Relaxed point defects in ScInRb2Se4 (R-3m)

Each is one defect in a periodic cell, named by the atoms that it adds and removes. Nearby atoms may have rearranged, and its site needn't be the most stable one. Unless it was free, the lattice is the bulk crystal's, which may come from another functional.

Se in place of one Rb atom (In7Rb13Sc7Se29, charge +1), loosely relaxed in r2SCAN:
56
Lattice="-10.1578 3.5188 0 -2.0316 10.5563 0 -2.0316 -1.1729 -15.8086" pbc="T T T"
Sc -8.116 2.344 -15.794
Sc -4.044 2.313 -15.796
Sc -10.127 5.882 -15.799
Sc -6.077 5.867 -15.79
Sc -12.193 9.388 -15.785
Sc -8.105 9.367 -15.791
Sc -4.065 9.374 -15.789
Se -6.086 1.179 -14.328
Se -12.168 4.696 -14.335
Se -8.122 4.685 -14.33
Se -4.04 4.671 -14.325
Se -10.141 8.214 -14.32
Se -6.092 8.192 -14.31
Se -12.166 11.746 -14.33
Rb -6.091 3.565 -11.962
Rb -4.019 7.058 -11.981
Rb -6.094 10.5 -11.973
Rb -10.179 3.529 -11.946
Rb -12.13 7.01 -11.944
Rb -8.124 6.992 -11.914
Rb -10.153 10.584 -11.945
Se -4.092 2.262 -9.543
Se -8.119 2.442 -9.409
Se -12.222 9.326 -9.422
Se -8.201 9.36 -9.437
Se -4.062 9.387 -9.379
Se -10.133 5.772 -9.269
Se -5.926 5.979 -9.349
In -4.06 4.442 -8.066
In -12.136 11.684 -8.11
In -7.911 4.853 -7.996
In -2.159 1.181 -7.909
In -10.192 8.193 -7.854
In -6.214 8.37 -7.881
In -8.225 11.72 -7.925
Se -6.118 3.578 -6.413
Se -2.138 3.557 -6.401
Se -8.183 7.042 -6.352
Se -10.272 10.579 -6.429
Se -6.251 10.671 -6.45
Se -10.431 3.423 -6.266
Se -4.158 7.352 -6.264
Se -3.511 9.066 -4.771
Rb -4.011 2.242 -3.812
Rb -10.238 5.833 -3.806
Rb -6.077 5.906 -3.796
Rb -2.067 5.95 -3.816
Rb -7.995 9.384 -3.832
Rb -10.223 12.886 -3.819
Se -2.021 1.13 -1.407
Se -8.122 4.693 -1.431
Se -4.048 4.671 -1.428
Se -10.142 8.219 -1.444
Se -6.054 8.213 -1.414
Se -2.031 8.212 -1.375
Se -8.126 11.723 -1.425

Se in place of one Rb atom (In7Rb13Sc7Se29, charge -1), relaxed in r2SCAN:
56
Lattice="-10.1578 3.5188 0 -2.0316 10.5563 0 -2.0316 -1.1729 -15.8086" pbc="T T T"
Sc -8.127 2.331 -15.794
Sc -4.05 2.314 -15.79
Sc -10.143 5.867 -15.772
Sc -6.086 5.861 -15.777
Sc -12.199 9.38 -15.777
Sc -8.124 9.366 -15.778
Sc -4.069 9.372 -15.769
Se -6.108 1.179 -14.319
Se -12.185 4.698 -14.305
Se -8.118 4.669 -14.319
Se -4.055 4.67 -14.312
Se -10.155 8.218 -14.302
Se -6.092 8.212 -14.292
Se -12.174 11.74 -14.307
Rb -4.084 0.019 -11.926
Rb -10.136 3.563 -11.901
Rb -6.087 3.561 -11.914
Rb -8.093 7.023 -11.902
Rb -12.174 7.086 -11.903
Rb -4.053 7.056 -11.898
Rb -10.187 10.561 -11.893
Se -8.075 2.387 -9.456
Se -4.057 2.368 -9.514
Se -10.154 5.96 -9.451
Se -8.161 9.404 -9.473
Se -4.054 9.459 -9.515
Se -6.05 5.911 -9.361
Se -12.246 9.432 -9.366
In -2.016 1.201 -7.98
In -4.088 4.559 -7.965
In -6.158 8.352 -7.951
In -12.123 11.851 -7.967
In -6.094 1.195 -7.918
In -8.124 4.77 -7.898
In -10.176 8.259 -7.883
Se -10.124 3.627 -6.505
Se -4.068 7.308 -6.478
Se -6.114 10.671 -6.507
Se -6.089 3.536 -6.383
Se -2.066 3.552 -6.415
Se -8.14 7.09 -6.389
Se -10.146 10.585 -6.399
Se -4.058 8.39 -4.399
Rb -4.019 2.218 -3.875
Rb -10.252 5.757 -3.89
Rb -6.083 5.862 -3.861
Rb -2.002 5.884 -3.86
Rb -7.799 9.364 -3.911
Rb -10.473 12.865 -3.904
Se -2.033 1.141 -1.389
Se -8.137 4.679 -1.423
Se -4.054 4.66 -1.421
Se -10.124 8.199 -1.441
Se -8.152 11.717 -1.441
Se -6.093 8.192 -1.325
Se -2.034 8.197 -1.326

Se in place of one Rb atom (In7Rb13Sc7Se29, charge -3), relaxed in r2SCAN:
56
Lattice="-10.1578 3.5188 0 -2.0316 10.5563 0 -2.0316 -1.1729 -15.8086" pbc="T T T"
Sc -4.045 2.338 -15.784
Sc -10.159 5.874 -15.789
Sc -12.205 9.383 -15.789
Sc -8.12 9.384 -15.752
Sc -6.091 5.871 -15.747
Sc -4.065 9.392 -15.734
Se -6.108 1.2 -14.316
Se -12.17 4.712 -14.279
Se -8.132 4.662 -14.314
Se -4.061 4.681 -14.299
Se -10.176 8.221 -14.32
Se -12.162 11.743 -14.301
Se -6.093 8.222 -14.241
Rb -10.13 3.518 -11.851
Rb -6.092 3.529 -11.896
Rb -8.184 7.009 -11.916
Rb -4.055 7.015 -11.852
Rb -12.181 7.084 -11.904
Rb -10.12 10.536 -11.912
Rb -4.079 0.051 -11.844
Se -8.06 2.278 -9.497
Se -4.032 2.443 -9.491
Se -10.205 5.908 -9.485
Se -6.181 5.858 -9.504
Se -8.142 9.312 -9.498
Se -12.122 9.404 -9.492
Se -4.064 9.387 -9.502
In -6.123 8.197 -7.956
In -12.161 11.705 -7.958
In -6.076 1.181 -7.932
In -2.023 1.198 -7.944
In -8.117 4.667 -7.918
In -4.092 4.694 -7.92
In -10.155 8.204 -7.903
Se -10.109 3.516 -6.558
Se -4.077 6.989 -6.57
Se -6.135 10.582 -6.575
Se -2.002 3.534 -6.379
Se -8.143 7.031 -6.383
Se -10.154 10.517 -6.389
Se -6.088 3.494 -6.319
Se -4.063 9.378 -4.187
Rb -3.888 2.039 -3.933
Rb -10.335 5.546 -3.931
Rb -5.92 6.148 -3.926
Rb -2.208 6.174 -3.928
Rb -7.768 9.375 -3.934
Rb -10.494 12.898 -3.925
Se -10.159 8.21 -1.48
Se -8.121 4.702 -1.435
Se -4.053 4.672 -1.433
Se -8.147 11.73 -1.439
Se -2.027 1.17 -1.275
Se -6.095 8.212 -1.272
Se -2.038 8.217 -1.27
Sc -6.096 3.519 0

Se in place of one Rb atom (In7Rb13Sc7Se29, charge -2, atomic moments summing to 0.6 μB), relaxed in r2SCAN:
56
Lattice="-10.1578 3.5188 0 -2.0316 10.5563 0 -2.0316 -1.1729 -15.8086" pbc="T T T"
Sc -4.048 2.344 -15.783
Sc -10.159 5.875 -15.787
Sc -12.191 9.38 -15.786
Sc -8.122 9.384 -15.751
Sc -6.093 5.868 -15.749
Sc -4.058 9.388 -15.743
Se -6.111 1.196 -14.317
Se -12.169 4.709 -14.292
Se -8.131 4.664 -14.316
Se -4.055 4.681 -14.304
Se -10.173 8.219 -14.307
Se -6.09 8.221 -14.253
Se -12.161 11.744 -14.307
Rb -4.078 0.04 -11.874
Rb -10.133 3.521 -11.872
Rb -6.091 3.524 -11.908
Rb -8.154 7.022 -11.906
Rb -4.047 7.018 -11.874
Rb -12.174 7.057 -11.897
Rb -10.141 10.549 -11.904
Se -8.077 2.308 -9.475
Se -4.046 2.41 -9.48
Se -6.142 5.846 -9.483
Se -10.169 5.894 -9.461
Se -12.147 9.383 -9.469
Se -8.144 9.351 -9.472
Se -4.063 9.389 -9.52
In -2.029 1.185 -7.967
In -6.111 8.203 -7.977
In -12.182 11.711 -7.972
In -6.087 1.189 -7.936
In -8.115 4.673 -7.928
In -4.08 4.686 -7.933
In -10.157 8.205 -7.897
Se -10.131 3.516 -6.565
Se -4.083 6.997 -6.57
Se -6.132 10.576 -6.573
Se -6.098 3.514 -6.361
Se -2.038 3.531 -6.404
Se -8.141 7.013 -6.409
Se -10.143 10.54 -6.411
Se -4.052 9.372 -4.005
Rb -3.92 2.068 -3.918
Rb -10.327 5.59 -3.927
Rb -5.933 6.116 -3.912
Rb -2.182 6.144 -3.926
Rb -7.81 9.363 -3.929
Rb -10.46 12.91 -3.915
Se -10.158 8.21 -1.475
Se -8.12 4.707 -1.439
Se -4.052 4.676 -1.436
Se -8.143 11.724 -1.443
Se -2.029 1.176 -1.285
Se -6.097 8.211 -1.288
Se -2.03 8.207 -1.282
Sc -6.095 3.518 -0.005

Se in place of one Sc atom (In7Rb14Sc6Se29, charge +1), relaxed in r2SCAN:
56
Lattice="-10.1578 3.5188 0 -2.0316 10.5563 0 -2.0316 -1.1729 -15.8086" pbc="T T T"
Sc -4.075 2.36 -15.792
Sc -6.12 5.829 -15.798
Sc -8.161 9.384 -15.804
Se -4.065 9.372 -15.803
Se -12.186 4.631 -14.391
Se -6.046 8.219 -14.38
Se -12.228 11.749 -14.399
Se -6.118 1.169 -14.34
Se -8.123 4.697 -14.347
Se -4.053 4.652 -14.349
Se -10.16 8.21 -14.332
Rb -4.051 7.015 -11.851
Rb -10.148 3.515 -11.85
Rb -6.089 3.515 -11.849
Rb -12.182 7.008 -11.839
Rb -8.101 7.043 -11.843
Rb -10.174 10.566 -11.839
Rb -6.094 10.556 -11.848
Se -8.121 2.345 -9.402
Se -4.058 2.34 -9.401
Se -10.145 5.86 -9.41
Se -6.089 5.859 -9.401
Se -12.186 9.375 -9.407
Se -8.124 9.383 -9.412
Se -4.056 9.378 -9.413
In -2.027 1.164 -7.902
In -8.128 4.684 -7.895
In -4.062 4.684 -7.895
In -10.158 8.203 -7.904
In -6.091 8.203 -7.907
In -12.19 11.722 -7.901
In -8.125 11.721 -7.9
Se -10.164 3.507 -6.389
Se -6.096 3.503 -6.389
Se -2.034 3.51 -6.393
Se -8.132 7.028 -6.399
Se -4.072 7.024 -6.391
Se -10.163 10.546 -6.399
Se -6.097 10.54 -6.4
Rb -4.051 2.316 -3.963
Rb -6.118 5.842 -3.959
Rb -10.168 5.861 -3.952
Rb -2.037 5.871 -3.962
Rb -8.13 9.371 -3.952
Rb -4.073 9.368 -3.951
Rb -10.157 12.884 -3.95
Se -4.056 4.667 -1.469
Se -10.168 8.22 -1.455
Se -6.103 8.184 -1.451
Se -8.105 11.712 -1.459
Se -1.997 1.132 -1.408
Se -8.171 4.661 -1.422
Se -2.036 8.239 -1.408
Sc -6.061 3.502 0
Sc -8.104 7.047 -0.007
Sc -10.145 10.507 -0.007

Se in place of one Sc atom (In7Rb14Sc6Se29, charge -1), relaxed in r2SCAN:
56
Lattice="-10.1578 3.5188 0 -2.0316 10.5563 0 -2.0316 -1.1729 -15.8086" pbc="T T T"
Sc -8.145 2.337 -15.8
Sc -3.99 2.396 -15.692
Sc -10.195 5.947 -15.686
Se -6.044 8.174 -14.473
Se -12.26 11.693 -14.459
Se -6.112 1.183 -14.322
Se -8.096 4.684 -14.344
Se -4.104 4.759 -14.349
Se -10.126 8.332 -14.343
Se -12.182 5.211 -14.095
Rb -3.994 0.007 -12.008
Rb -10.213 3.537 -12.005
Rb -8.095 7.058 -11.958
Rb -6.079 3.525 -11.914
Rb -4.08 7.082 -11.939
Rb -10.191 10.646 -11.909
Rb -12.181 7.321 -11.768
Se -4.074 2.346 -9.432
Se -8.136 2.377 -9.404
Se -10.135 5.869 -9.443
Se -6.084 5.875 -9.413
Se -8.12 9.403 -9.445
Se -4.055 9.384 -9.425
Se -12.199 9.465 -9.346
In -2.038 1.149 -7.956
In -6.098 1.175 -7.905
In -8.129 4.694 -7.902
In -4.083 4.686 -7.888
In -10.145 8.216 -7.926
In -6.098 8.21 -7.912
In -12.192 11.757 -7.855
Se -2.029 3.441 -6.463
Se -10.174 3.523 -6.387
Se -6.109 3.504 -6.365
Se -8.142 7.03 -6.4
Se -4.092 7.032 -6.37
Se -6.093 10.526 -6.407
Se -10.154 10.557 -6.383
Rb -2.047 5.582 -4.041
Rb -4.038 2.259 -3.907
Rb -10.146 5.828 -3.877
Rb -6.131 5.845 -3.855
Rb -8.148 9.377 -3.897
Rb -4.012 9.367 -3.806
Rb -10.236 12.897 -3.803
Se -2.045 7.689 -1.715
Se -4.101 4.57 -1.467
Se -10.122 8.146 -1.459
Se -6.131 8.219 -1.468
Se -8.112 11.719 -1.49
Se -1.963 1.214 -1.355
Se -8.186 4.734 -1.343
Sc -4.031 6.957 -0.125
Sc -10.233 10.517 -0.116
Se -0.01 0.01 -0.018
Sc -6.083 10.562 -0.006

Se in place of one Sc atom (In7Rb14Sc6Se29, charge -3), loosely relaxed in r2SCAN:
56
Lattice="-10.1578 3.5188 0 -2.0316 10.5563 0 -2.0316 -1.1729 -15.8086" pbc="T T T"
Sc -12.446 9.737 -15.684
Se -3.726 8.442 -14.476
Se -6.006 1.204 -14.378
Se -8.138 4.734 -14.413
Se -4.172 4.716 -14.376
Se -6.43 8.077 -14.372
Se -10.211 8.315 -14.419
Se -12.158 5.018 -14.32
Se -11.464 11.706 -14.09
Rb -5.894 10.433 -12.189
Rb -10.267 3.519 -12.077
Rb -6.175 3.483 -12.034
Rb -8.271 6.951 -11.984
Rb -12.223 7.202 -11.992
Rb -4.092 6.888 -11.809
Rb -9.823 10.395 -11.798
Se -4.074 2.297 -9.481
Se -8.137 2.326 -9.447
Se -10.176 5.84 -9.43
Se -6.127 5.822 -9.401
Se -8.026 9.31 -9.372
Se -4.061 9.349 -9.423
Se -12.151 9.366 -9.392
In -2.05 1.126 -7.944
In -4.074 4.633 -7.928
In -8.155 4.664 -7.907
In -10.139 8.177 -7.891
In -6.073 8.167 -7.856
In -12.178 11.728 -7.919
In -8.12 11.706 -7.925
Se -2.051 3.437 -6.435
Se -10.174 3.504 -6.41
Se -6.127 3.493 -6.414
Se -8.156 7.001 -6.362
Se -4.041 7.009 -6.415
Se -6.099 10.539 -6.39
Se -10.156 10.555 -6.412
Rb -2.008 5.685 -3.952
Rb -4.199 2.377 -3.88
Rb -6.017 5.948 -3.884
Rb -8.244 2.426 -3.784
Rb -8.198 9.45 -3.838
Rb -4.057 9.464 -3.816
Rb -10.171 5.827 -3.736
Se -2.132 7.977 -1.706
Se -2.207 1.281 -1.548
Se -4.034 4.72 -1.518
Se -7.982 4.818 -1.528
Se -10.17 8.281 -1.484
Se -6.146 8.299 -1.549
Se -8.253 11.811 -1.492
Sc -6.055 3.672 -0.141
Sc -8.193 7.095 -0.056
Sc -4.076 7.093 -0.109
Sc -6.142 10.65 -0.088
Sc -1.958 3.497 -0.049

Se in place of one Sc atom (In7Rb14Sc6Se29, charge -2, atomic moments summing to 0.7 μB), relaxed in r2SCAN:
56
Lattice="-10.1578 3.5188 0 -2.0316 10.5563 0 -2.0316 -1.1729 -15.8086" pbc="T T T"
Sc -12.367 9.529 -15.733
Se -13.876 11.869 -14.974
Se -6.075 1.203 -14.358
Se -8.125 4.716 -14.374
Se -10.185 8.274 -14.386
Se -4.155 4.683 -14.346
Se -12.165 4.914 -14.29
Se -6.376 8.102 -14.331
Se -11.612 11.697 -14.13
Rb -3.978 -0.036 -12.075
Rb -6.139 3.503 -11.971
Rb -10.212 3.557 -12
Rb -4.054 7.037 -11.952
Rb -12.214 7.163 -11.951
Rb -8.231 6.97 -11.927
Rb -9.921 10.429 -11.791
Se -4.069 2.323 -9.456
Se -8.133 2.34 -9.438
Se -10.172 5.856 -9.422
Se -6.093 5.859 -9.425
Se -8.056 9.338 -9.381
Se -12.176 9.394 -9.41
Se -4.06 9.372 -9.44
In -2.045 1.136 -7.934
In -8.143 4.684 -7.912
In -4.071 4.666 -7.925
In -10.152 8.197 -7.896
In -6.074 8.186 -7.875
In -12.187 11.738 -7.916
In -8.117 11.723 -7.916
Se -10.174 3.514 -6.409
Se -6.124 3.52 -6.413
Se -2.047 3.454 -6.433
Se -8.147 7.016 -6.378
Se -4.044 7.031 -6.407
Se -6.101 10.545 -6.39
Se -10.155 10.564 -6.409
Rb -2.001 5.688 -3.981
Rb -4.189 2.379 -3.893
Rb -6.014 5.957 -3.889
Rb -8.223 2.422 -3.812
Rb -10.172 5.823 -3.753
Rb -8.173 9.419 -3.846
Rb -4.075 9.459 -3.833
Se -2.128 7.946 -1.692
Se -2.21 1.268 -1.526
Se -4.022 4.716 -1.492
Se -7.97 4.818 -1.521
Se -6.132 8.285 -1.492
Se -8.247 11.788 -1.477
Se -10.171 8.264 -1.448
Sc -6.049 3.682 -0.135
Sc -4.092 7.059 -0.053
Sc -6.153 10.659 -0.086
Sc -1.972 3.451 -0.005
Sc -8.187 7.054 -0.016

Se in place of one In atom (In6Rb14Sc7Se29, charge +1), relaxed in r2SCAN:
56
Lattice="-10.1578 3.5188 0 -2.0316 10.5563 0 -2.0316 -1.1729 -15.8086" pbc="T T T"
Sc -8.126 2.345 -15.807
Se -6.09 1.178 -14.355
Se -12.184 4.697 -14.357
Se -8.127 4.692 -14.352
Se -4.058 4.695 -14.358
Se -10.154 8.211 -14.357
Se -6.089 8.214 -14.353
Se -12.184 11.73 -14.35
Rb -4.062 0.014 -11.932
Rb -10.169 3.515 -11.927
Rb -6.085 3.538 -11.923
Rb -12.179 7.036 -11.919
Rb -8.126 7.039 -11.929
Rb -4.048 7.036 -11.926
Rb -10.138 10.54 -11.931
Se -8.123 2.333 -9.44
Se -4.059 2.355 -9.401
Se -10.14 5.86 -9.397
Se -6.092 5.932 -9.376
Se -12.171 9.385 -9.408
Se -8.061 9.36 -9.375
Se -4.11 9.363 -9.391
In -6.108 1.179 -7.91
In -2.021 1.189 -7.903
In -8.126 4.666 -7.907
In -4.049 4.677 -7.911
In -10.167 8.207 -7.898
Se -6.083 8.216 -7.898
In -12.172 11.726 -7.914
Se -10.166 3.521 -6.412
Se -6.085 3.497 -6.41
Se -2.032 3.522 -6.375
Se -8.065 7.054 -6.425
Se -4.127 7.06 -6.436
Se -6.091 10.478 -6.431
Se -10.169 10.551 -6.404
Rb -4.065 2.318 -3.888
Rb -6.091 5.844 -3.882
Rb -10.141 5.867 -3.886
Rb -2.046 5.879 -3.882
Rb -8.136 9.383 -3.884
Rb -4.054 9.381 -3.88
Rb -10.161 12.901 -3.891
Se -2.028 1.169 -1.459
Se -8.125 4.689 -1.454
Se -4.063 4.684 -1.455
Se -10.161 8.211 -1.46
Se -6.094 8.206 -1.463
Se -2.031 8.207 -1.45
Se -8.123 11.728 -1.457
Sc -10.154 3.52 0.001
Sc -2.03 3.518 -0.002
Sc -8.125 7.04 -0.004
Sc -4.064 7.037 0.001
Sc -10.152 10.558 -0.002
Sc -6.091 10.552 -0.004

Rb in place of one Se atom (In7Rb15Sc7Se27, charge +1), loosely relaxed in r2SCAN:
56
Lattice="-10.1578 3.5188 0 -2.0316 10.5563 0 -2.0316 -1.1729 -15.8086" pbc="T T T"
Sc -2.036 -1.144 -15.796
Se -6.137 1.203 -14.401
Se -12.185 4.717 -14.351
Se -8.106 4.695 -14.403
Se -4.062 4.669 -14.384
Se -10.161 8.209 -14.383
Se -12.181 11.741 -14.362
Se -6.099 8.226 -14.338
Rb -4.172 0.11 -12.054
Rb -10.056 3.572 -12.049
Rb -4.082 6.934 -12.035
Rb -6.141 3.537 -11.889
Rb -8.16 7.02 -11.939
Rb -12.172 7.096 -11.923
Rb -10.136 10.526 -11.949
Se -4.005 2.407 -9.487
Se -10.225 5.812 -9.461
Se -8.044 9.349 -9.498
Se -12.198 9.512 -9.46
Se -8.202 2.233 -9.448
Se -6.148 5.935 -9.431
Rb -4.101 9.467 -9.194
In -10.133 8.19 -8.052
In -5.881 1.147 -7.976
In -8.22 4.492 -7.966
In -4.14 4.826 -7.968
In -2.04 1.745 -7.45
In -6.568 7.935 -7.486
In -11.746 11.411 -7.497
Se -10.216 3.305 -6.471
Se -6.073 3.475 -6.505
Se -4.091 7.155 -6.48
Se -5.943 10.458 -6.508
Se -2.04 4.101 -6.292
Se -8.495 6.654 -6.309
Se -9.69 10.373 -6.323
Rb -4.059 2.339 -3.997
Rb -8.089 2.357 -3.959
Rb -6.079 5.821 -3.976
Rb -4.064 9.38 -3.894
Rb -10.369 5.805 -3.835
Rb -1.972 6.089 -3.794
Rb -7.992 9.21 -3.838
Se -8.15 4.704 -1.494
Se -4.054 4.696 -1.502
Se -10.162 8.205 -1.464
Se -8.129 11.713 -1.5
Se -2.076 1.15 -1.433
Se -6.055 8.184 -1.444
Se -2.021 8.275 -1.419
Sc -6.107 3.527 -0.066
Sc -2.053 3.519 -0.034
Sc -8.12 7.037 -0.032
Sc -4.043 7.041 -0.015
Sc -10.144 10.562 -0.023
Sc -6.114 10.551 -0.014

Rb in place of one Se atom (In7Rb15Sc7Se27, charge +3), loosely relaxed in r2SCAN:
56
Lattice="-10.1578 3.5188 0 -2.0316 10.5563 0 -2.0316 -1.1729 -15.8086" pbc="T T T"
Sc -2.042 -1.152 -15.801
Se -6.149 1.212 -14.403
Se -8.093 4.714 -14.394
Se -4.07 4.664 -14.392
Se -10.165 8.217 -14.377
Se -12.193 11.744 -14.35
Se -12.195 4.711 -14.349
Se -6.105 8.222 -14.343
Rb -4.219 0.101 -12.143
Rb -10.03 3.604 -12.117
Rb -4.066 6.905 -12.112
Rb -8.173 7.035 -11.978
Rb -12.177 7.084 -11.979
Rb -10.137 10.524 -11.982
Rb -6.092 3.521 -11.936
Rb -4.139 9.465 -9.57
Se -8.219 2.281 -9.433
Se -3.943 2.294 -9.41
Se -10.245 5.826 -9.381
Se -6.106 5.961 -9.427
Se -8.007 9.346 -9.383
Se -12.202 9.495 -9.398
In -8.167 4.609 -7.966
In -4.126 4.779 -7.95
In -10.16 8.22 -7.963
In -5.995 1.189 -7.943
In -6.458 7.992 -7.567
In -11.846 11.543 -7.62
In -2.039 1.607 -7.538
Se -10.255 3.46 -6.507
Se -6.105 3.519 -6.496
Se -4.097 7.172 -6.514
Se -6.02 10.529 -6.469
Se -2.078 3.813 -6.273
Se -8.349 6.865 -6.285
Se -9.944 10.456 -6.306
Rb -4.109 2.333 -3.867
Rb -8.136 2.395 -3.874
Rb -6.077 5.852 -3.875
Rb -10.271 5.826 -3.782
Rb -2.033 5.997 -3.781
Rb -8.067 9.334 -3.791
Rb -4.066 9.387 -3.819
Se -8.147 4.71 -1.468
Se -4.069 4.697 -1.488
Se -10.166 8.212 -1.458
Se -6.083 8.206 -1.45
Se -8.152 11.732 -1.474
Se -2.07 1.162 -1.437
Se -2.026 8.254 -1.432
Sc -6.115 3.538 -0.046
Sc -2.054 3.521 -0.036
Sc -8.125 7.049 -0.02
Sc -4.054 7.045 -0.026
Sc -10.155 10.562 -0.018
Sc -6.123 10.559 -0.016

Rb in place of one Se atom (In7Rb15Sc7Se27, charge +2, atomic moments summing to 0.6 μB), loosely relaxed in r2SCAN:
56
Lattice="-10.1578 3.5188 0 -2.0316 10.5563 0 -2.0316 -1.1729 -15.8086" pbc="T T T"
Sc -2.045 -1.145 -15.8
Se -6.145 1.212 -14.401
Se -8.105 4.711 -14.397
Se -4.072 4.67 -14.39
Se -10.17 8.218 -14.381
Se -12.195 11.747 -14.357
Se -12.196 4.717 -14.349
Se -6.108 8.228 -14.341
Rb -4.197 0.105 -12.091
Rb -10.051 3.594 -12.079
Rb -4.08 6.921 -12.077
Rb -8.176 7.039 -11.954
Rb -12.182 7.097 -11.95
Rb -10.149 10.535 -11.965
Rb -6.122 3.531 -11.914
Se -3.992 2.366 -9.454
Se -8.217 2.271 -9.434
Se -10.241 5.831 -9.418
Se -6.132 5.949 -9.433
Se -8.05 9.365 -9.447
Se -12.209 9.513 -9.422
Rb -4.131 9.457 -9.375
In -5.95 1.177 -7.961
In -8.192 4.566 -7.964
In -4.134 4.807 -7.956
In -10.148 8.221 -8.002
In -11.8 11.495 -7.557
In -2.044 1.674 -7.529
In -6.515 7.968 -7.539
Se -10.235 3.402 -6.491
Se -6.092 3.504 -6.497
Se -4.077 7.152 -6.479
Se -5.984 10.511 -6.496
Se -2.054 3.925 -6.285
Se -8.421 6.773 -6.292
Se -9.833 10.429 -6.302
Rb -4.091 2.343 -3.925
Rb -8.121 2.388 -3.913
Rb -6.077 5.845 -3.92
Rb -4.068 9.388 -3.861
Rb -10.313 5.816 -3.805
Rb -2.01 6.035 -3.793
Rb -8.033 9.284 -3.815
Se -8.152 4.711 -1.478
Se -4.067 4.7 -1.491
Se -10.167 8.212 -1.462
Se -8.147 11.728 -1.486
Se -2.077 1.159 -1.437
Se -6.075 8.2 -1.445
Se -2.028 8.267 -1.429
Sc -6.116 3.537 -0.054
Sc -2.056 3.523 -0.037
Sc -8.129 7.048 -0.025
Sc -4.053 7.047 -0.023
Sc -10.156 10.565 -0.023
Sc -6.124 10.561 -0.015

Rb in place of one In atom (In6Rb15Sc7Se28, charge -2), relaxed in r2SCAN:
56
Lattice="-10.1578 3.5188 0 -2.0316 10.5563 0 -2.0316 -1.1729 -15.8086" pbc="T T T"
Sc -4.059 2.341 -15.789
Sc -10.144 5.858 -15.797
Se -6.107 1.142 -14.381
Se -8.081 4.704 -14.377
Se -6.088 8.215 -14.361
Se -12.214 11.758 -14.389
Se -12.187 4.684 -14.343
Se -4.051 4.7 -14.344
Se -10.153 8.212 -14.346
Rb -6.067 3.306 -11.907
Rb -9.977 3.645 -11.902
Rb -10.342 10.644 -11.91
Rb -12.183 7.037 -11.831
Rb -8.075 7.078 -11.803
Rb -4.111 7.061 -11.798
Rb -6.086 10.507 -11.806
Se -6.099 5.537 -9.593
Se -3.781 9.544 -9.592
Se -8.392 9.554 -9.588
Se -8.122 2.341 -9.365
Se -4.021 2.307 -9.425
Se -10.133 5.929 -9.42
Se -12.239 9.373 -9.43
In -2.021 1.146 -7.903
In -6.068 1.164 -7.904
In -8.127 4.708 -7.909
In -4.09 4.693 -7.908
In -10.13 8.234 -7.898
Rb -6.092 8.208 -7.908
In -12.202 11.706 -7.914
Se -2.025 3.518 -6.456
Se -10.173 3.453 -6.384
Se -6.13 3.548 -6.382
Se -10.106 10.564 -6.375
Se -8.404 6.867 -6.224
Se -3.787 6.863 -6.231
Se -6.087 10.883 -6.22
Rb -6.099 5.91 -4.004
Rb -4.11 9.339 -4.009
Rb -8.074 9.354 -4.013
Rb -10.159 12.897 -3.98
Rb -4.084 2.56 -3.903
Rb -10.333 5.735 -3.91
Rb -1.839 5.773 -3.9
Se -8.126 4.696 -1.466
Se -2.027 8.209 -1.469
Se -8.134 11.717 -1.465
Se -2.068 1.161 -1.438
Se -4.045 4.724 -1.428
Se -10.127 8.18 -1.423
Se -6.097 8.204 -1.448
Sc -0.012 0.006 -0.014
Sc -6.095 3.523 -0.022
Sc -4.043 7.056 -0.001
Sc -6.103 10.539 -0.003
Sc -10.155 10.555 -0.001

Sc in place of one Se atom (In7Rb14Sc8Se27, charge +1), loosely relaxed in r2SCAN:
56
Lattice="-10.1578 3.5188 0 -2.0316 10.5563 0 -2.0316 -1.1729 -15.8086" pbc="T T T"
Sc -4.073 2.354 -15.793
Sc -6.083 5.865 -15.783
Se -6.107 1.156 -14.377
Se -8.162 4.687 -14.366
Se -10.164 8.214 -14.383
Se -6.065 8.248 -14.37
Se -12.208 11.759 -14.378
Se -12.195 4.699 -14.327
Se -4.067 4.705 -14.335
Rb -6.225 3.446 -12.038
Rb -8.089 7.114 -12.035
Rb -10.254 10.58 -12.013
Rb -4.066 0.004 -11.898
Rb -10.195 3.525 -11.902
Rb -12.198 7.126 -11.939
Rb -4.104 7.073 -11.929
Se -4.223 2.465 -9.604
Se -6.149 5.684 -9.618
Se -10.036 6 -9.62
Se -8.332 9.541 -9.544
Se -8.233 2.292 -9.4
Se -12.276 9.507 -9.427
In -6.31 8.094 -8.463
In -2.037 1.406 -8.404
In -8.141 4.652 -8.012
In -4.113 4.728 -7.999
In -10.132 8.169 -7.954
In -5.99 1.205 -7.936
In -11.746 11.443 -7.663
Sc -4.293 9.5 -7.073
Se -2.038 3.521 -6.587
Se -8.079 6.96 -6.567
Se -6.084 3.533 -6.474
Se -10.036 3.288 -6.326
Se -3.86 7.036 -6.294
Se -9.894 10.396 -6.278
Se -6.229 10.685 -6.058
Rb -10.189 5.831 -4.024
Rb -6.083 5.887 -3.955
Rb -4.035 2.513 -3.867
Rb -1.939 5.814 -3.862
Rb -10.038 12.834 -3.87
Rb -8.092 9.2 -3.786
Rb -4.05 9.387 -3.644
Se -2.03 1.216 -1.451
Se -8.139 4.701 -1.503
Se -8.104 11.71 -1.456
Se -4.066 4.73 -1.434
Se -10.173 8.174 -1.433
Se -6.084 8.174 -1.404
Se -2.004 8.2 -1.435
Sc -10.149 3.549 -0.015
Sc -6.11 3.528 -0.033
Sc -8.146 7.019 0.001
Sc -10.151 10.551 -0.007
Sc -6.089 10.561 -0.006
